Relaxed structures: Ni(001) on TaN(10−10) (tungsten carbide structure)

The metal film is strained to fit the substrate, and the learned potential PET-MAD placed it. DFT then relaxed the substrate's upper half and the film's two nearest planes, with the rest of the film rigid.

The substrate's slab alone (36 N and 36 Ta atoms), relaxed in r2SCAN+rVV10:
72
Lattice="0 8.6401 0 -8.7895 0 0 0 0 26.7018" pbc="T T F"
N -5.885 2.862 5.5
N -2.955 2.862 5.5
N -0.025 2.862 5.5
N -5.885 5.742 5.5
N -2.955 5.742 5.5
N -0.025 5.742 5.5
N -5.885 8.622 5.5
N -2.955 8.622 5.5
N -0.025 8.622 5.5
Ta -7.348 1.423 5.958
Ta -4.418 1.423 5.958
Ta -1.488 1.423 5.958
Ta -7.348 4.303 5.958
Ta -4.418 4.303 5.958
Ta -1.488 4.303 5.958
Ta -7.348 7.183 5.958
Ta -4.418 7.183 5.958
Ta -1.488 7.183 5.958
Ta -5.859 -0.001 8.303
Ta -2.93 -0.001 8.303
Ta 0 -0.001 8.303
Ta -5.859 2.879 8.303
Ta -2.93 2.879 8.303
Ta 0 2.879 8.303
Ta -5.859 5.759 8.303
Ta -2.93 5.759 8.303
Ta 0 5.759 8.303
N -7.324 1.44 9.175
N -4.395 1.44 9.175
N -1.465 1.44 9.175
N -7.324 4.32 9.175
N -4.395 4.32 9.175
N -1.465 4.32 9.175
N -7.324 7.2 9.175
N -4.395 7.2 9.175
N -1.465 7.2 9.175
Ta -7.324 0 10.866
Ta -4.395 0 10.866
Ta -1.465 0 10.866
Ta -7.324 2.88 10.866
Ta -4.395 2.88 10.866
Ta -1.465 2.88 10.866
Ta -7.324 5.76 10.866
Ta -4.395 5.76 10.866
Ta -1.465 5.76 10.866
N -5.859 1.44 11.704
N -2.929 1.44 11.704
N 0 1.44 11.704
N -5.859 4.32 11.704
N -2.929 4.32 11.704
N 0 4.32 11.704
N -5.859 7.2 11.704
N -2.929 7.2 11.704
N 0 7.2 11.704
Ta -5.859 -0.001 13.458
Ta -2.929 -0.001 13.458
Ta 0 -0.001 13.458
Ta -5.859 2.879 13.458
Ta -2.929 2.879 13.458
Ta 0 2.879 13.458
Ta -5.859 5.759 13.458
Ta -2.929 5.759 13.458
Ta 0 5.759 13.458
N -7.324 1.44 14.061
N -4.395 1.44 14.061
N -1.465 1.44 14.061
N -7.324 4.319 14.061
N -4.395 4.319 14.061
N -1.465 4.319 14.061
N -7.324 7.2 14.061
N -4.395 7.2 14.061
N -1.465 7.2 14.061

The strained film alone (52 Ni atoms), relaxed in r2SCAN+rVV10:
52
Lattice="0 8.6401 0 -8.7895 0 0 0 0 26.7018" pbc="T T F"
Ni -8.083 0.274 16.322
Ni -4.702 0.939 16.322
Ni -1.322 1.604 16.322
Ni -6.731 2.268 16.322
Ni -3.35 2.933 16.322
Ni -8.759 3.598 16.322
Ni -5.379 4.262 16.322
Ni -1.998 4.927 16.322
Ni -7.407 5.591 16.322
Ni -4.026 6.256 16.322
Ni -0.646 6.921 16.322
Ni -6.055 7.585 16.322
Ni -2.674 8.25 16.322
Ni -6.393 0.607 18.025
Ni -3.012 1.271 18.025
Ni -8.421 1.936 18.025
Ni -5.041 2.601 18.025
Ni -1.66 3.265 18.025
Ni -7.069 3.93 18.025
Ni -3.688 4.595 18.025
Ni -0.308 5.259 18.025
Ni -5.717 5.924 18.025
Ni -2.336 6.588 18.025
Ni -7.745 7.253 18.025
Ni -4.364 7.918 18.025
Ni -0.984 8.582 18.025
Ni -8.084 0.274 19.817
Ni -4.703 0.938 19.817
Ni -1.323 1.603 19.817
Ni -6.731 2.268 19.817
Ni -3.351 2.932 19.817
Ni -8.76 3.597 19.817
Ni -5.379 4.262 19.817
Ni -1.999 4.926 19.817
Ni -7.407 5.591 19.817
Ni -4.027 6.255 19.817
Ni -0.646 6.92 19.817
Ni -6.055 7.585 19.817
Ni -2.675 8.249 19.817
Ni -6.393 0.606 21.55
Ni -3.013 1.271 21.55
Ni -8.422 1.935 21.55
Ni -5.041 2.6 21.55
Ni -1.661 3.265 21.55
Ni -7.069 3.929 21.55
Ni -3.689 4.594 21.55
Ni -0.308 5.259 21.55
Ni -5.717 5.923 21.55
Ni -2.337 6.588 21.55
Ni -7.745 7.252 21.55
Ni -4.365 7.917 21.55
Ni -0.984 8.582 21.55
